Relaxed surfaces of LaInO3 (R-3)

Miller indices refer to the conventional cell with roughly a = 5.8 Å, c = 15.5 Å. A slab's termination, or an adsorbate's site, needn't be the most stable one. Unless it was free, the lattice is the bulk crystal's, which may come from another functional.

A (01-12) slab (6 In, 6 La and 18 O atoms), relaxed in r2SCAN:
30
Lattice="5.8199 0 0 0 6.1354 0 0 0 26.7429" pbc="T T F"
O 0.756 3.874 8.014
O 1.745 0.81 8.11
La 2.764 4.857 8.061
In 0.034 1.953 8.515
O 4.551 0.302 8.909
O 4.061 3.103 9.15
In 2.882 1.435 9.917
La 5.755 4.807 10.138
O 0.953 2.297 10.434
O 2.217 5.352 10.411
O 3.653 1.165 11.906
O 4.807 4.294 12.26
La 5.782 2.018 12.45
In 2.897 5.278 12.482
O 1.689 3.688 13.324
O 1.221 0.302 13.419
La 2.948 1.972 14.293
In 0.013 4.847 14.261
O 3.922 5.831 14.483
O 5.076 2.825 14.837
O 1.957 1.693 16.309
O 0.693 4.773 16.332
La 2.975 5.319 16.605
In 0.028 2.555 16.826
O 4.669 0.887 17.593
O 4.179 3.688 17.834
In 2.876 2.037 18.228
O 1.165 3.18 18.633
O 2.154 0.116 18.729
La 0.146 5.269 18.682

A (0001) slab (6 In, 6 La and 18 O atoms), relaxed in r2SCAN:
30
Lattice="5.8199 0 0 -2.9099 5.0402 0 0 0 29.9282" pbc="T T F"
La 0 0 7.92
O 2.052 0.046 8.672
O 4.754 1.755 8.672
O 1.923 3.24 8.672
In 0 3.36 9.673
In 2.91 1.68 9.963
O 1.028 1.971 11.056
O -1.717 3.164 11.056
O 0.689 4.945 11.056
La 0 0 11.832
La 0 3.36 12.973
O 1.695 0.155 13.752
O 4.839 1.39 13.752
O 2.197 3.495 13.752
In 2.91 1.68 14.702
In 0 0 15.226
O 3.891 0.29 16.176
O 1.215 1.525 16.176
O 3.623 3.225 16.176
La 0 3.36 16.956
La 2.91 1.68 18.096
O -0.689 1.775 18.872
O 1.717 3.556 18.872
O -1.028 4.749 18.872
In 0 0 19.965
In 0 3.36 20.255
O 0.857 1.634 21.256
O -1.923 3.48 21.256
O 1.066 4.966 21.256
La 2.91 1.68 22.009

A (11-20) slab (8 In, 8 La and 24 O atoms), relaxed in r2SCAN:
40
Lattice="6.1354 0 0 0.6148 8.4342 0 0 0 26.7927" pbc="T T F"
O 1.124 2.829 8.211
O 4.267 5.115 8.245
La 5.08 3.059 8.831
O 2.652 7.591 8.821
La 2.092 5.052 9.093
In 2.079 1.23 9.206
In 4.657 6.999 9.267
O 4.259 0.744 9.407
O 6.424 6.269 10.19
O 2.917 3.073 10.287
O 3.622 6.025 10.931
O 1.048 1.032 11.043
O 5.745 3.464 11.029
La 4.742 1.288 11.791
La 1.892 7.289 11.853
In 1.553 2.983 11.999
In 5.318 5.371 12.03
O 1.262 4.995 12.728
O 5.656 7.548 12.784
O 3.147 2.169 13.236
O 0.228 2.048 13.556
O 4.469 5.104 14.009
O 2.728 7.656 14.065
In 1.822 1.235 14.794
In 4.807 7.281 14.763
La 2.098 5.363 14.939
La 4.768 2.93 15.001
O 2.327 3.186 15.75
O 3.765 0.753 15.764
O 6.503 6.627 15.862
O 0.458 1.144 16.506
O 3.701 6.382 16.602
O 5.251 3.473 17.386
In 5.469 5.652 17.525
In 1.296 2.988 17.587
La 1.898 7.599 17.699
La 4.431 1.158 17.962
O 1.338 5.06 17.972
O 5.859 7.536 18.548
O 2.251 1.388 18.582

A (2-1-16) slab (12 In, 12 La and 36 O atoms), relaxed in r2SCAN:
60
Lattice="8.4566 0 0 -4.0053 9.2505 0 0 0 28.5968" pbc="T T F"
O -1.474 6.622 8.091
La -0.794 4.819 8.898
O 3.599 7.273 9.266
O 5.419 4.391 9.483
In 3.475 5.174 9.561
La -2.445 7.832 9.624
O -0.083 8.939 9.582
In 1.611 7.836 9.847
O 2.491 3.348 9.861
O 1.264 5.797 9.85
La 3.435 1.544 10.828
O -0.635 3.406 10.954
O -1.6 6.271 11.123
O 1.047 0.556 11.161
In 7.555 1.387 11.411
In 5.815 4.349 11.639
O 2.407 8.828 11.555
O 3.787 5.218 11.721
La 1.376 4.318 11.841
O 5.494 2.219 11.913
O -0.61 8.999 12.871
La 3.438 7.138 12.96
O 2.347 2.552 13.075
In -0.967 6.867 13.115
O 1.088 6.243 13.182
In 1.487 0.556 13.512
O 7.873 1.21 13.515
O -1.854 4.858 13.581
La 5.309 0.622 13.745
O -2.919 7.674 13.794
O 3.365 5.334 14.802
La -0.858 3.136 14.852
O 2.3 8.151 15.016
O 5.035 2.548 15.082
In 2.965 3.202 15.085
O -0.642 6.766 15.415
O 2.104 1.206 15.522
In 1.413 6.142 15.482
La 5.465 5.87 15.636
O 1.056 4.009 15.725
O 7.413 1.539 16.684
La -0.93 8.691 16.755
O -3.34 7.79 16.876
O 6.495 4.18 17.042
In 3.087 8.66 16.958
In 5.353 2.371 17.185
O 3.404 3.202 17.436
O 2.046 6.737 17.474
O 5.086 0.353 17.643
La 1.016 2.214 17.769
O 1.96 0.41 18.736
In -1.165 5.173 18.75
O -0.818 7.211 18.747
O 0.529 4.069 19.015
La 2.891 5.176 18.973
In -3.029 7.835 19.035
O 3.484 8.617 19.114
O 5.304 5.735 19.331
La 1.24 8.189 19.699
O 1.92 6.386 20.506

A (2-1-13) slab (40 In, 40 La and 120 O atoms), relaxed in r2SCAN with the first 64 atoms held:
200
Lattice="10.0803 0 0 3.3601 23.6035 0 0 0 28.846" pbc="T T F"
O 4.75 0.686 12.152
O 3.07 6.587 12.152
O 11.47 12.487 12.152
O 9.79 18.388 12.152
O 8.562 0.576 12.345
O 6.882 6.477 12.345
O 5.202 12.378 12.345
O 3.522 18.279 12.345
La 6.72 3.982 12.883
La 5.04 9.883 12.883
La 3.36 15.784 12.883
La 11.76 21.685 12.883
La 10.08 4.95 13.431
La 8.4 10.851 13.431
La 6.72 16.751 13.431
La 5.04 22.652 13.431
O 9.919 2.455 13.97
O 8.239 8.356 13.97
O 6.559 14.256 13.97
O 4.878 20.157 13.97
O 3.65 2.345 14.163
O 1.97 8.246 14.163
O 10.37 14.147 14.163
O 8.69 20.048 14.163
In 5.04 0.577 14.298
In 3.36 6.478 14.298
In 11.76 12.379 14.298
In 10.08 18.28 14.298
O 6.592 2.207 14.407
O 5.168 5.29 14.439
O 4.912 8.108 14.407
O 3.488 11.191 14.439
O 3.232 14.009 14.407
O 11.889 17.091 14.439
O 11.632 19.91 14.407
O 10.209 22.992 14.439
In 8.4 1.019 14.548
In 6.72 6.92 14.548
In 5.04 12.82 14.548
In 3.36 18.721 14.548
O 8.11 5.152 14.683
O 6.43 11.052 14.683
O 4.75 16.953 14.683
O 13.151 22.854 14.683
O 1.842 5.042 14.876
O 10.242 10.943 14.876
O 8.562 16.844 14.876
O 6.882 22.745 14.876
La 1.68 2.547 15.415
La 10.08 8.448 15.415
La 8.4 14.349 15.415
La 6.72 20.25 15.415
La 5.04 3.515 15.963
La 3.36 9.415 15.963
La 11.76 15.316 15.963
La 10.08 21.217 15.963
O 4.878 1.02 16.501
O 3.198 6.921 16.501
O 11.599 12.821 16.501
O 9.919 18.722 16.501
O 8.69 0.91 16.694
O 7.01 6.811 16.694
O 5.33 12.712 16.694
O 3.65 18.613 16.694
La 4.284 18.63 8.312
La 1.318 1.687 8.655
O 6.052 17.184 8.734
O 4.37 5.141 8.943
O 2.733 10.894 8.946
O 4.88 23.117 8.884
O 10.637 4.457 9.041
O 7.827 5.406 8.978
La 9.826 6.709 9.033
O 6.163 11.455 8.978
La 8.136 12.894 9.033
O 8.938 10.804 9.121
O 3.394 14.256 9.193
O 10.256 16.705 9.215
O 12.277 19.894 9.187
O 8.88 22.733 9.214
O 6.862 2.526 9.319
O 5.337 8.503 9.328
O 11.742 22.6 9.304
In 5.001 3.259 9.376
In 3.366 9.008 9.399
In 11.628 15.168 9.424
O 3.205 17.008 9.368
In 10.263 21.074 9.379
O 1.907 7.54 9.512
O 3.367 1.991 9.57
In 8.669 3.671 9.621
In 7.128 9.787 9.62
In 4.912 15.683 9.629
In 3.483 21.68 9.636
O 10.305 13.541 9.664
O 6.265 14.044 9.731
O 5.042 20.148 9.671
O 9.541 1.764 9.826
O 8.07 7.93 9.782
O 9.015 19.48 9.755
La 6.059 6.443 10.028
La 4.335 12.3 9.984
La 8.161 17.326 10.038
La 6.926 22.873 10.292
La 10.911 11.156 10.42
La 7.083 0.487 10.48
La 2.511 5.179 10.466
La 11.571 18.143 10.739
O 4.769 3.825 11.418
O 3.112 9.642 11.414
O 11.579 15.621 11.496
O 10.002 21.491 11.482
O 10.172 6.588 11.597
O 8.72 3.732 11.734
O 7.065 9.678 11.74
O 8.439 12.607 11.673
O 5.337 15.676 11.699
O 3.72 21.514 11.715
O 1.817 0.751 11.794
O 8.269 15.468 11.765
O 6.868 18.499 11.849
In 5.079 19.7 11.818
In 10.122 1.953 11.9
O 1.611 3.554 11.947
In 8.452 7.93 11.911
O 10.044 9.44 11.931
In 6.71 13.892 11.872
In 10.047 14.182 12.002
In 8.46 20.072 12.004
O 6.685 21.317 11.973
In 3.368 2.286 12.059
In 1.682 8.189 12.055
In 8.393 5.211 16.787
In 6.66 11.028 16.842
In 5.074 16.918 16.844
In 3.358 22.911 16.791
O 10.149 3.943 16.899
In 1.638 5.544 16.946
O 8.435 9.783 16.873
O 5.076 21.661 16.915
In 6.668 23.17 16.935
In 10.041 11.4 17.028
O 8.253 12.601 16.997
In 8.411 17.209 16.974
O 3.04 3.765 17.112
O 9.943 6.746 17.052
O 11.4 9.586 17.131
O 9.783 15.424 17.147
O 6.851 15.633 17.081
O 8.056 21.423 17.106
O 1.589 0.909 17.25
O 6.681 18.493 17.173
O 6.991 3.672 17.428
O 5.118 9.609 17.364
O 3.542 15.479 17.35
O 12.009 21.458 17.432
La 3.55 12.957 18.107
La 9.25 2.317 18.38
La 4.678 7.009 18.366
La 4.209 19.944 18.426
La 8.195 8.227 18.554
La 5.701 1.054 18.818
La 6.96 13.775 18.808
La 10.785 18.801 18.862
O 2.22 5.733 19.02
O 6.106 11.62 19.091
O 8.855 17.056 19.115
O 7.05 23.17 19.064
In 3.092 3.826 19.225
In 1.557 9.42 19.21
O 10.078 10.952 19.175
In 10.208 15.417 19.217
O 4.816 17.559 19.182
In 7.992 21.313 19.226
O 8.394 5.506 19.276
O 13.214 23.56 19.334
In 3.492 15.932 19.422
In 11.755 22.092 19.447
In 6.76 4.238 19.47
O 4.898 4.971 19.527
O 3.378 8.5 19.542
In 4.857 10.026 19.467
O 11.916 14.093 19.478
O 9.784 22.597 19.518
O 6.241 8.368 19.632
O 4.865 14.396 19.631
O 2.844 11.206 19.659
O 11.726 16.844 19.653
O 6.182 20.296 19.725
La 1.935 0.788 19.813
O 1.123 3.04 19.805
La 6.984 18.206 19.813
O 3.934 2.091 19.868
O 7.39 2.356 19.903
O 8.957 19.645 19.868
O 12.388 20.206 19.9
O 10.24 7.984 19.962
O 9.068 13.917 20.112
La 10.443 5.809 20.191
La 10.837 12.47 20.534
